Relaxed structures from a DFT study of interstitial H in amorphous In-Ga-Zn oxide (In:Ga:Zn = 1:4:1)

They can include metastable forms and reference structures, such as a clean host or a free molecule. Learned potentials proposed many of the starting structures, and made any amorphous part.

A periodic cell (Ga48HIn12O102Zn12, charge +1), relaxed in r2SCAN:
175
Lattice="12.821 0 0 0 12.821 0 0 0 12.821" pbc="T T T"
Ga 4.4 1.157 0.186
O 10.879 1.61 0.18
O 5.904 4.907 0.155
O 11.821 11.404 0.256
O 6.197 1.784 0.486
O 0.205 7.702 0.54
Ga 12.697 1.644 0.596
O 8.649 3.769 0.554
O 10.415 8.936 0.566
In 3.231 10.882 0.622
O 1.677 4.931 0.759
In 4.478 6.394 0.812
O 2.747 7.547 0.798
Ga 6.816 3.516 0.944
O 10.497 6.174 0.896
Zn 7.615 7.37 0.975
O 7.591 9.341 1.196
O 3.475 2.64 1.29
Ga 7.381 0.535 1.399
O 3.701 12.77 1.374
O 0.762 0.276 1.455
Ga 11.457 7.601 1.538
O 1.451 10.25 1.502
Ga 9.405 4.983 1.769
Ga 9.275 9.699 1.807
Ga 0.026 11.424 1.837
Zn 10.06 2.139 1.945
O 5.865 7.507 1.921
O 12.815 2.899 2.013
Ga 1.269 8.463 1.994
O 4.41 10.115 2.219
Ga 0.695 4.601 2.305
Ga 6.07 9.328 2.298
Zn 2.449 0.977 2.428
O 8.292 1.689 2.472
O 8.187 6.152 2.518
O 12.287 8.81 2.677
O 9.387 11.316 2.667
O 6.527 12.34 2.65
O 6.49 3.738 2.768
O 4.234 5.496 2.844
O 12.533 6.067 2.797
O 10.313 3.868 2.853
O 11.104 0.931 3.044
Zn 3.653 3.598 3.053
Zn 6.244 5.66 3.089
O 9.81 8.573 3.237
Ga 12.559 1.906 3.56
O 12.147 11.297 3.584
O 1.84 4.197 3.655
O 1.738 7.869 3.736
Ga 7.807 11.506 3.731
Zn 5.316 0.517 3.848
O 3.774 1.77 3.925
Ga 7.561 2.651 3.868
O 6.892 9.888 3.902
Ga 3.809 10.378 3.967
O 1.235 0.947 4.067
Ga 11.254 9.538 4.09
Ga 10.523 12.357 4.118
In 3.428 6.792 4.289
In 8.706 7.084 4.348
O 2.03 10.805 4.267
Ga 12.279 6.734 4.47
O 4.344 8.687 4.585
Ga 10.391 4.181 4.691
O 10.517 6.084 4.697
O 6.505 6.624 4.742
O 8.799 12.584 4.831
O 6.563 1.578 4.934
O 12.054 3.064 4.928
O 4.559 11.806 4.851
O 8.611 3.622 5.004
Ga 0.781 12.163 4.998
O 12.141 8.363 5.315
Zn 1.123 4.263 5.423
In 1.25 9.247 5.404
O 10.46 10.474 5.519
O 11.72 0.186 5.608
Ga 2.95 1.458 5.561
In 6.231 8.742 5.603
O 8.258 8.314 5.914
O 2.728 5.767 5.962
O 0.122 5.935 6.146
O 1.932 0.127 6.381
Ga 11.533 1.909 6.427
O 2.395 3.075 6.364
O 5.15 4.308 6.414
Ga 6.187 5.818 6.403
O 0.353 10.923 6.384
Zn 5.785 2.456 6.466
O 10.528 4.293 6.62
Ga 4.892 11.982 6.657
In 8.328 0.423 6.806
O 4.413 1.044 6.779
O 9.777 1.893 6.85
O 2.432 8.322 6.844
O 7.852 5.381 6.922
O 6.714 12 6.91
Ga 8.798 3.554 7
In 9.835 8.98 7.04
O 5.12 9.949 7.028
Ga 11.366 11.507 6.969
O 5.358 7.299 7.131
Ga 3.493 4.465 7.207
Ga 11.379 5.759 7.239
Ga 1.526 6.756 7.356
O 7.344 2.401 7.642
O 12.708 2.567 7.635
Ga 4.081 8.513 7.682
O 9.746 12.042 7.814
O 10.129 6.974 7.855
Ga 1.283 12.265 7.969
Zn 1.793 2.386 8.107
O 11.3 9.963 8.2
O 12.329 12.674 8.231
O 2.488 5.577 8.439
O 8.389 9.668 8.43
Ga 8.66 5.952 8.474
O 0.357 7.727 8.536
In 6.461 10.774 8.629
O 3.703 3.248 8.728
O 4.503 11.849 8.718
Zn 4.317 1.03 8.823
O 12.217 5.196 8.78
O 8.864 4.164 8.931
O 1.521 10.672 8.877
Ga 0.075 9.488 8.972
O 2.249 0.719 9.134
Ga 12.159 3.449 9.193
Ga 7.334 3.086 9.43
O 3.781 8.812 9.468
Ga 9.338 11.218 9.462
O 7.736 6.868 9.745
O 7.682 12.073 9.684
Ga 11.558 0.491 9.752
O 5.745 1.859 9.907
O 1.139 3.233 9.868
O 11.075 2.231 9.957
Zn 12.326 6.675 10.023
Ga 8.123 8.637 9.993
Ga 2.059 4.873 10.078
In 3.226 10.841 10.099
O 6.165 4.429 10.182
O 6.462 9.383 10.223
Ga 4.596 3.321 10.387
O 10.42 12.216 10.628
Ga 1.675 1.476 10.811
O 8.174 2.229 10.836
O 9.337 9.772 10.815
O 12.463 9.863 10.825
Ga 4.965 8.622 10.908
O 0.152 0.343 10.989
O 1.152 6.188 10.968
O 10.888 7.466 10.984
In 7.08 0.517 11.154
O 10.801 4.704 11.265
Ga 6.642 5.816 11.325
O 3.38 4.491 11.36
O 3.486 1.917 11.498
In 9.892 2.955 11.604
Ga 10.891 9.202 11.613
O 5.269 7.045 11.701
Ga 0.258 11.424 11.671
O 2.086 11.517 11.736
O 4.311 10.066 11.839
Ga 9.989 6.161 11.908
O 5.254 12.579 11.864
H 5.218 11.605 11.968
O 8.171 6.452 12.228
O 1.075 2.435 12.318
Zn 10.212 12.501 12.569
Ga 1.444 6.565 12.7
Ga 2.555 3.462 12.75
O 8.316 12.717 12.813

A periodic cell (Ga48HIn12O102Zn12, charge +1), relaxed in HSE06:
175
Lattice="12.821 0 0 0 12.821 0 0 0 12.821" pbc="T T T"
Ga 4.4 1.162 0.187
O 10.879 1.619 0.189
O 5.905 4.933 0.174
O 11.837 11.411 0.255
O 6.184 1.81 0.508
O 0.222 7.689 0.547
Ga 12.692 1.652 0.609
O 8.642 3.783 0.562
O 10.422 8.952 0.55
In 3.243 10.882 0.61
O 1.649 4.917 0.757
In 4.493 6.417 0.819
O 2.758 7.527 0.778
O 10.49 6.195 0.908
Ga 6.814 3.535 0.955
Zn 7.622 7.373 0.973
O 7.604 9.342 1.205
O 3.467 2.644 1.284
O 3.678 12.77 1.35
Ga 7.369 0.556 1.393
O 0.748 0.285 1.469
Ga 11.463 7.623 1.525
O 1.471 10.257 1.497
Ga 9.404 4.993 1.772
Ga 9.288 9.697 1.806
Ga 0.038 11.422 1.834
O 5.871 7.521 1.919
Zn 10.056 2.144 1.962
O 12.795 2.9 2.026
Ga 1.274 8.472 1.983
O 4.422 10.125 2.216
Ga 0.678 4.601 2.308
Ga 6.079 9.338 2.296
Zn 2.442 0.971 2.432
O 8.28 1.704 2.473
O 8.193 6.165 2.521
O 12.294 8.839 2.646
O 9.395 11.303 2.676
O 6.538 12.355 2.651
O 6.496 3.76 2.775
O 12.544 6.075 2.818
O 10.301 3.88 2.86
O 4.229 5.518 2.852
Zn 3.641 3.605 3.044
O 11.091 0.93 3.058
Zn 6.242 5.678 3.093
O 9.833 8.567 3.226
Ga 12.548 1.898 3.569
O 1.828 4.186 3.645
O 12.155 11.3 3.58
O 1.776 7.906 3.709
Ga 7.811 11.507 3.717
Zn 5.314 0.517 3.862
O 3.755 1.762 3.93
Ga 7.554 2.661 3.868
O 6.889 9.896 3.9
Ga 3.822 10.377 3.965
O 1.218 0.94 4.074
Ga 11.272 9.541 4.078
Ga 10.525 12.35 4.125
In 3.426 6.809 4.286
In 8.714 7.099 4.335
O 2.049 10.809 4.278
Ga 12.249 6.716 4.486
O 4.356 8.687 4.588
Ga 10.378 4.171 4.699
O 10.498 6.077 4.704
O 6.525 6.627 4.749
O 8.798 12.564 4.837
O 6.546 1.6 4.926
O 12.031 3.051 4.933
O 4.572 11.798 4.861
O 8.611 3.605 5.014
Ga 0.784 12.159 4.998
O 12.173 8.363 5.279
Zn 1.15 4.287 5.418
In 1.264 9.25 5.387
O 10.472 10.458 5.513
O 11.709 0.178 5.617
Ga 2.947 1.458 5.569
In 6.237 8.739 5.596
O 2.722 5.776 5.948
O 8.264 8.328 5.888
O 0.11 5.936 6.157
O 1.924 0.131 6.383
Ga 11.524 1.904 6.427
O 2.395 3.078 6.37
O 5.144 4.318 6.426
Ga 6.186 5.821 6.401
O 0.357 10.917 6.368
Zn 5.788 2.457 6.477
O 10.518 4.29 6.623
Ga 4.9 11.986 6.661
In 8.347 0.409 6.804
O 4.407 1.042 6.787
O 2.433 8.325 6.835
O 9.771 1.887 6.861
O 7.836 5.369 6.936
O 6.71 12.036 6.947
Ga 8.792 3.547 7.008
In 9.819 8.986 7.036
O 5.141 9.952 7.025
Ga 11.371 11.494 6.962
O 5.356 7.305 7.115
Ga 3.489 4.471 7.207
Ga 11.369 5.747 7.252
Ga 1.523 6.766 7.354
O 12.691 2.547 7.649
O 7.344 2.402 7.652
Ga 4.088 8.522 7.667
O 10.117 6.973 7.833
O 9.746 12.023 7.811
Ga 1.278 12.27 7.97
Zn 1.784 2.391 8.108
O 11.304 9.943 8.172
O 12.324 12.653 8.237
O 2.471 5.573 8.425
O 8.377 9.671 8.412
Ga 8.657 5.948 8.47
O 0.365 7.727 8.542
In 6.46 10.783 8.631
O 3.692 3.268 8.739
O 4.494 11.83 8.724
Zn 4.311 1.014 8.834
O 12.185 5.183 8.795
O 8.858 4.166 8.932
O 1.515 10.669 8.86
Ga 0.07 9.488 8.961
O 2.242 0.724 9.129
Ga 12.155 3.437 9.2
Ga 7.334 3.087 9.435
O 3.786 8.806 9.456
Ga 9.336 11.216 9.461
O 7.744 6.868 9.739
O 7.682 12.052 9.704
Ga 11.566 0.483 9.757
O 5.741 1.855 9.908
O 1.134 3.232 9.871
O 11.084 2.219 9.979
Zn 12.347 6.665 10.03
Ga 8.112 8.636 9.965
Ga 2.073 4.86 10.068
In 3.209 10.811 10.082
O 6.168 4.418 10.209
O 6.457 9.378 10.197
Ga 4.596 3.312 10.387
O 10.421 12.212 10.625
Ga 1.673 1.478 10.808
O 8.175 2.227 10.836
O 9.343 9.751 10.78
O 12.449 9.861 10.81
Ga 4.968 8.629 10.9
O 0.169 0.325 10.977
O 1.172 6.173 10.968
O 10.902 7.446 10.996
In 7.098 0.514 11.151
O 10.784 4.686 11.3
Ga 6.637 5.819 11.335
O 3.375 4.467 11.361
O 3.481 1.897 11.494
In 9.885 2.943 11.613
Ga 10.885 9.186 11.591
O 5.275 7.058 11.7
Ga 0.257 11.41 11.666
O 2.082 11.461 11.721
O 4.325 10.087 11.817
Ga 9.988 6.154 11.919
H 5.213 11.617 11.944
O 5.313 12.589 11.924
O 8.172 6.453 12.222
O 1.072 2.422 12.32
Zn 10.221 12.511 12.566
Ga 1.451 6.549 12.699
Ga 2.541 3.458 12.752
O 8.322 12.746 12.819

A periodic cell (Ga48HIn12O102Zn12, charge -1), relaxed in r2SCAN:
175
Lattice="12.821 0 0 0 12.821 0 0 0 12.821" pbc="T T T"
O 6.073 4.944 0.15
O 10.834 1.548 0.171
O 11.81 11.319 0.247
Ga 4.441 1.28 0.373
O 0.284 7.768 0.49
O 10.423 8.888 0.508
In 3.646 11.192 0.482
Ga 12.65 1.569 0.579
O 6.239 1.888 0.56
O 8.784 3.761 0.575
O 1.398 4.86 0.616
In 4.529 6.297 0.708
O 10.684 6.163 0.841
Zn 7.685 7.334 0.847
O 2.79 7.386 0.788
Ga 6.944 3.555 0.965
O 7.673 9.286 1.153
O 1.689 10.379 1.23
Ga 7.369 0.521 1.344
O 3.416 2.759 1.283
O 0.679 0.191 1.447
Ga 11.564 7.704 1.554
O 3.785 0.119 1.734
Ga 9.535 5.049 1.74
O 5.92 7.451 1.826
Ga 1.492 8.607 1.762
Ga 9.343 9.686 1.776
Ga 0.075 11.23 1.829
Zn 10.008 2.201 1.893
O 12.712 2.906 1.958
O 4.512 10.104 2.091
Ga 0.518 4.66 2.225
Ga 6.134 9.267 2.23
O 8.269 1.679 2.448
O 8.296 6.222 2.433
O 12.421 9.24 2.43
Zn 2.268 0.955 2.481
O 6.538 12.324 2.592
O 9.414 11.263 2.707
O 6.623 3.841 2.763
O 4.224 5.492 2.811
O 12.502 6.254 2.783
O 10.346 3.922 2.893
Zn 6.26 5.717 3.012
O 10.956 1.019 3.108
Zn 3.479 3.653 3.06
O 10.056 8.502 3.131
O 1.87 8.099 3.531
Zn 5.144 0.571 3.643
Ga 12.414 1.998 3.559
O 1.661 4.314 3.599
O 12.18 11.434 3.631
Ga 7.764 11.498 3.69
Ga 7.533 2.623 3.849
O 6.997 9.794 3.818
Ga 3.856 10.432 3.806
O 1.085 1.054 4.011
O 3.643 1.911 4.025
Ga 11.376 9.642 4.021
Ga 10.469 12.399 4.148
In 3.401 6.864 4.17
O 2.107 10.993 4.169
In 8.747 7.16 4.259
Ga 12.207 6.72 4.519
O 4.386 8.737 4.489
Ga 10.33 4.166 4.748
O 6.588 6.614 4.683
O 4.787 11.756 4.661
O 6.411 1.595 4.81
O 10.474 6.085 4.758
O 8.721 12.537 4.861
O 12.003 3.099 5.002
O 8.596 3.519 5.036
Ga 0.696 12.296 4.967
O 12.299 8.428 5.137
In 1.371 9.388 5.26
Zn 1.068 4.301 5.421
In 6.246 8.724 5.548
O 10.504 10.449 5.494
O 11.63 0.224 5.651
Ga 2.887 1.632 5.682
O 2.656 5.847 5.834
O 8.288 8.35 5.84
O 0.045 5.969 6.165
Ga 6.173 5.761 6.304
O 0.418 10.988 6.345
O 1.656 0.442 6.367
Zn 5.734 2.426 6.408
O 5.075 4.296 6.383
O 2.292 3.218 6.507
Ga 4.727 11.941 6.49
Ga 11.514 1.934 6.555
O 10.447 4.296 6.666
O 2.455 8.413 6.731
In 8.253 0.381 6.843
O 4.324 1.114 6.819
O 9.733 1.849 6.939
O 7.791 5.307 6.931
Ga 8.751 3.499 7.044
O 5.298 7.218 6.987
O 5.263 9.862 7.05
H 3.313 11.497 7.045
Ga 11.366 11.523 6.954
O 6.499 12.149 7.017
In 9.774 9.037 7.057
Ga 3.445 4.599 7.199
Ga 1.508 6.873 7.239
Ga 11.294 5.772 7.271
O 7.275 2.374 7.629
Ga 4.109 8.487 7.597
O 12.607 2.639 7.802
O 10.017 6.998 7.83
O 9.674 11.945 7.765
Ga 1.32 12.3 7.906
O 11.297 9.975 8.17
O 12.326 12.653 8.219
Zn 1.685 2.509 8.337
O 2.517 5.802 8.355
O 0.353 7.818 8.426
O 8.297 9.653 8.434
Ga 8.592 5.919 8.465
In 6.38 10.796 8.669
Zn 4.304 0.845 8.812
O 12.069 5.287 8.826
O 3.543 3.563 8.896
Ga 0.076 9.55 8.94
O 1.499 10.735 8.909
O 8.787 4.134 8.984
O 2.256 0.752 9.154
O 4.675 11.84 9.333
Ga 12.087 3.576 9.429
O 3.806 8.73 9.37
Ga 7.262 2.987 9.453
Ga 9.291 11.214 9.469
Ga 11.571 0.478 9.746
O 7.636 6.865 9.698
O 7.66 12.076 9.707
O 5.641 1.824 9.86
O 11.023 2.188 9.977
O 1.052 3.506 9.97
Ga 2.226 4.932 9.99
Zn 12.517 6.762 9.964
Ga 8.055 8.632 10.002
In 3.185 10.716 10.126
O 6.156 4.362 10.215
O 6.436 9.409 10.348
Ga 4.558 3.29 10.452
O 10.412 12.179 10.588
O 9.378 9.699 10.755
O 12.543 9.84 10.83
O 8.033 2.095 10.876
O 1.357 6.347 10.862
Ga 4.913 8.558 10.874
O 0.097 0.24 10.987
Ga 1.891 0.941 11.047
O 11.025 7.421 10.961
In 6.798 0.356 11.2
O 10.857 4.54 11.244
Ga 6.728 5.794 11.257
O 3.408 4.539 11.473
O 3.54 1.921 11.572
In 9.787 2.841 11.566
O 5.338 6.992 11.642
Ga 10.94 9.165 11.573
Ga 0.308 11.388 11.741
O 2.182 11.901 11.691
O 3.877 9.715 11.838
Ga 10.161 6.082 11.86
O 8.319 6.393 12.132
O 1.13 2.181 12.293
O 5.167 12.538 12.362
Zn 10.19 12.453 12.521
Ga 1.451 6.54 12.637
Ga 2.442 3.423 12.673
O 8.289 12.675 12.768

A periodic cell (Ga48HIn12O102Zn12, charge -1), relaxed in HSE06:
175
Lattice="12.821 0 0 0 12.821 0 0 0 12.821" pbc="T T T"
O 10.837 1.568 0.169
O 6.053 4.966 0.169
O 11.827 11.339 0.248
Ga 4.443 1.273 0.359
O 0.292 7.749 0.503
O 10.437 8.917 0.503
In 3.649 11.187 0.473
Ga 12.652 1.582 0.579
O 6.229 1.903 0.575
O 8.761 3.78 0.579
O 1.404 4.85 0.622
In 4.54 6.336 0.728
O 2.79 7.38 0.78
O 10.648 6.196 0.861
Zn 7.685 7.342 0.867
Ga 6.928 3.572 0.972
O 7.682 9.293 1.17
O 1.693 10.377 1.242
Ga 7.364 0.544 1.348
O 3.415 2.755 1.277
O 0.673 0.21 1.456
Ga 11.563 7.715 1.547
O 3.764 0.11 1.689
Ga 9.518 5.053 1.745
O 5.92 7.473 1.837
Ga 1.484 8.607 1.767
Ga 9.352 9.688 1.78
Ga 0.087 11.245 1.822
Zn 10.012 2.204 1.904
O 12.699 2.907 1.964
O 4.523 10.122 2.093
Ga 0.521 4.653 2.227
Ga 6.14 9.286 2.236
O 8.267 1.698 2.45
O 12.423 9.228 2.426
Zn 2.275 0.954 2.482
O 8.292 6.23 2.452
O 6.551 12.347 2.603
O 9.419 11.256 2.718
O 6.618 3.854 2.769
O 4.222 5.517 2.829
O 12.506 6.237 2.792
O 10.332 3.93 2.892
Zn 3.483 3.658 3.047
Zn 6.258 5.73 3.031
O 10.957 1.008 3.109
O 10.062 8.505 3.13
O 1.885 8.104 3.53
Ga 12.417 1.983 3.557
O 1.661 4.29 3.592
O 12.186 11.423 3.623
Zn 5.163 0.58 3.673
Ga 7.771 11.502 3.687
Ga 7.535 2.642 3.849
O 6.984 9.813 3.826
Ga 3.865 10.432 3.808
O 1.081 1.039 4.016
O 3.637 1.898 4.021
Ga 11.385 9.639 4.018
Ga 10.475 12.389 4.148
In 3.403 6.879 4.183
O 2.117 10.978 4.182
In 8.76 7.164 4.263
Ga 12.201 6.718 4.516
O 4.396 8.738 4.491
Ga 10.328 4.161 4.746
O 6.605 6.619 4.698
O 4.782 11.761 4.665
O 6.416 1.622 4.814
O 10.474 6.083 4.76
O 8.729 12.523 4.867
O 11.981 3.081 4.99
O 8.597 3.524 5.039
Ga 0.703 12.284 4.97
O 12.318 8.426 5.117
In 1.375 9.384 5.26
Zn 1.106 4.329 5.417
In 6.254 8.721 5.545
O 10.513 10.438 5.494
O 11.63 0.21 5.649
Ga 2.892 1.621 5.681
O 2.654 5.848 5.83
O 8.296 8.368 5.819
O 0.043 5.975 6.167
Ga 6.175 5.767 6.312
O 0.419 10.98 6.337
O 1.673 0.422 6.367
Zn 5.743 2.431 6.425
O 5.077 4.306 6.394
Ga 11.502 1.926 6.528
O 2.302 3.212 6.5
Ga 4.741 11.948 6.491
O 10.444 4.293 6.661
O 2.455 8.405 6.726
In 8.267 0.37 6.84
O 4.328 1.114 6.819
O 9.728 1.844 6.927
O 7.782 5.303 6.944
Ga 8.749 3.496 7.047
O 5.292 7.223 6.978
O 5.287 9.856 7.046
Ga 11.368 11.51 6.95
O 6.507 12.162 7.033
In 9.762 9.041 7.057
H 3.334 11.48 7.05
Ga 3.447 4.594 7.202
Ga 1.506 6.875 7.25
Ga 11.286 5.768 7.263
O 7.282 2.371 7.64
Ga 4.115 8.499 7.587
O 12.607 2.604 7.778
O 10.01 6.995 7.809
O 9.676 11.938 7.771
Ga 1.312 12.3 7.912
O 11.305 9.955 8.146
O 12.32 12.635 8.222
Zn 1.697 2.496 8.323
O 2.505 5.785 8.349
O 0.362 7.809 8.447
O 8.29 9.655 8.423
Ga 8.595 5.915 8.466
In 6.377 10.801 8.671
Zn 4.312 0.833 8.819
O 12.032 5.269 8.827
O 3.553 3.562 8.887
Ga 0.072 9.544 8.939
O 1.495 10.729 8.904
O 8.783 4.132 8.977
O 2.254 0.745 9.154
O 4.663 11.821 9.319
Ga 12.1 3.546 9.373
O 3.808 8.734 9.36
Ga 7.266 2.987 9.46
Ga 9.282 11.219 9.474
Ga 11.568 0.48 9.741
O 7.652 6.863 9.701
O 7.65 12.059 9.726
O 5.644 1.825 9.869
O 1.051 3.498 9.934
O 11.033 2.194 9.98
Ga 2.22 4.92 9.986
Zn 12.503 6.733 9.972
Ga 8.047 8.633 9.983
In 3.178 10.711 10.115
O 6.163 4.354 10.242
O 6.43 9.401 10.328
Ga 4.557 3.285 10.445
O 10.406 12.187 10.585
O 9.377 9.692 10.731
O 12.526 9.844 10.822
O 8.047 2.091 10.873
O 1.344 6.318 10.871
Ga 4.909 8.562 10.865
O 0.099 0.237 10.972
Ga 1.891 0.93 11.047
O 11.017 7.414 10.973
In 6.819 0.359 11.21
O 10.815 4.558 11.28
Ga 6.712 5.8 11.27
O 3.394 4.51 11.454
O 3.536 1.904 11.57
In 9.788 2.852 11.564
O 5.324 7 11.642
Ga 10.929 9.158 11.56
Ga 0.297 11.389 11.726
O 2.171 11.887 11.678
O 3.881 9.73 11.822
Ga 10.131 6.097 11.88
O 8.294 6.411 12.14
O 1.127 2.18 12.282
O 5.191 12.543 12.356
Zn 10.194 12.476 12.517
Ga 1.454 6.526 12.642
Ga 2.442 3.412 12.672
O 8.29 12.691 12.783

A periodic cell (Ga48HIn12O102Zn12, charge -1), relaxed in r2SCAN:
175
Lattice="12.821 0 0 0 12.821 0 0 0 12.821" pbc="T T T"
O 8.296 12.714 0
O 6.039 4.97 0.123
O 10.867 1.606 0.233
Ga 4.481 1.378 0.318
O 11.716 11.36 0.297
O 2.807 7.424 0.445
In 3.764 11.294 0.38
O 0.24 7.809 0.453
O 10.431 8.921 0.519
Ga 12.687 1.572 0.612
O 6.28 1.933 0.551
O 8.765 3.821 0.563
O 1.386 4.865 0.614
In 4.515 6.346 0.675
O 10.653 6.223 0.823
O 1.43 10.541 0.75
Zn 7.673 7.373 0.885
Ga 6.936 3.618 0.972
O 3.577 2.921 1.201
O 7.645 9.333 1.169
Ga 7.37 0.581 1.383
Ga 1.516 8.779 1.451
O 0.625 0.21 1.595
O 3.734 0.199 1.598
Ga 11.563 7.724 1.607
Ga 9.547 5.078 1.728
O 5.892 7.51 1.814
Ga 9.33 9.714 1.764
Ga 12.743 11.252 1.873
Zn 10.059 2.196 1.967
O 0.019 2.876 2.036
O 4.492 10.243 2.096
Ga 6.089 9.333 2.222
Ga 0.515 4.685 2.251
Zn 2.275 0.891 2.548
O 8.286 1.748 2.451
O 8.305 6.238 2.457
O 12.472 9.28 2.475
H 2.482 8.77 2.631
O 6.525 12.388 2.636
O 12.428 6.246 2.736
O 9.402 11.266 2.73
O 6.595 3.899 2.769
O 4.195 5.566 2.793
O 10.403 3.948 2.855
Zn 3.504 3.68 3.009
Zn 6.227 5.789 3.02
O 10.063 8.518 3.101
O 10.98 1.026 3.208
Ga 12.492 1.933 3.605
O 1.73 4.447 3.607
Zn 5.158 0.559 3.708
Ga 7.786 11.545 3.711
O 12.16 11.455 3.689
Ga 7.539 2.689 3.844
O 6.885 9.902 3.832
Ga 3.752 10.357 3.838
O 3.639 1.889 3.948
Ga 11.314 9.671 4.05
O 1.165 1.008 4.175
In 3.237 6.773 4.215
O 1.967 10.789 4.204
In 8.853 7.106 4.297
O 1.365 7.559 4.34
Ga 10.493 12.408 4.281
O 4.305 8.648 4.426
Ga 12.444 6.819 4.526
Ga 10.409 4.198 4.71
O 6.628 6.635 4.693
O 6.418 1.643 4.791
O 10.618 6.086 4.793
O 4.498 11.802 4.755
O 8.717 12.657 4.836
O 12.085 3.116 4.986
O 8.647 3.567 5
Ga 0.74 12.177 5.022
O 11.955 8.458 5.318
Zn 1.116 4.29 5.435
In 6.246 8.71 5.475
In 1.185 9.285 5.482
O 10.45 10.625 5.482
Ga 2.875 1.515 5.609
O 11.704 0.267 5.744
O 8.339 8.421 5.762
O 2.766 5.73 5.973
O 0.125 5.937 6.223
Ga 6.212 5.795 6.317
O 1.95 0.093 6.397
Zn 5.768 2.45 6.395
O 5.156 4.306 6.408
O 0.328 10.952 6.419
Ga 11.525 2.014 6.544
O 2.314 3.093 6.452
O 10.506 4.255 6.643
Ga 4.875 11.986 6.555
O 4.394 1.052 6.734
In 8.316 0.426 6.847
O 2.488 8.36 6.83
O 9.758 1.889 6.934
O 7.854 5.348 6.9
O 5.16 9.944 6.906
O 6.691 12.023 6.85
Ga 8.773 3.533 7.007
O 5.437 7.306 7.03
In 9.878 9.019 6.985
Ga 11.363 11.572 7.039
Ga 3.499 4.468 7.221
Ga 11.33 5.769 7.19
Ga 1.581 6.783 7.297
O 7.301 2.376 7.615
Ga 4.147 8.497 7.578
O 12.656 2.622 7.802
O 10.072 6.993 7.803
O 9.703 12.02 7.831
Ga 1.298 12.337 8.018
O 11.305 9.984 8.216
Zn 1.724 2.522 8.334
O 12.342 12.658 8.347
O 2.579 5.676 8.437
O 0.383 7.823 8.43
O 8.373 9.649 8.381
Ga 8.651 5.932 8.454
In 6.461 10.753 8.545
O 4.506 11.849 8.621
O 3.697 3.26 8.737
Zn 4.296 1.052 8.753
O 12.063 5.263 8.788
O 8.813 4.14 8.945
O 1.56 10.709 8.868
Ga 0.1 9.556 8.987
O 2.242 0.771 9.181
O 3.864 8.786 9.345
Ga 7.3 3.006 9.441
Ga 12.117 3.564 9.395
Ga 9.287 11.262 9.495
O 7.704 6.874 9.692
O 7.601 12.072 9.678
Ga 11.64 0.451 9.918
O 5.709 1.813 9.884
Zn 12.333 6.802 9.881
O 1.085 3.481 9.971
Ga 8.12 8.647 9.957
In 3.296 10.801 10.004
O 11.145 2.192 10.091
Ga 2.077 5.014 10.065
O 6.167 4.383 10.186
O 6.465 9.419 10.22
Ga 4.569 3.317 10.409
O 10.331 12.267 10.648
Ga 4.965 8.581 10.834
O 9.357 9.772 10.774
O 8.119 2.138 10.853
O 1.133 6.353 10.852
O 10.912 7.509 10.918
O 12.57 9.879 10.875
Ga 1.913 0.951 11.072
O 0.144 0.155 11.182
In 6.915 0.427 11.216
O 10.818 4.631 11.228
Ga 6.737 5.815 11.248
O 3.373 4.582 11.368
O 3.568 1.995 11.533
In 9.84 2.898 11.613
O 5.373 7.031 11.61
Ga 10.936 9.242 11.591
O 2.379 11.973 11.57
O 4.018 9.846 11.743
Ga 10.112 6.159 11.863
Ga 0.481 11.281 11.967
O 8.279 6.451 12.154
O 5.221 12.624 12.275
O 1.196 2.173 12.352
Ga 1.358 6.524 12.611
Zn 10.191 12.48 12.595
Ga 2.479 3.471 12.652
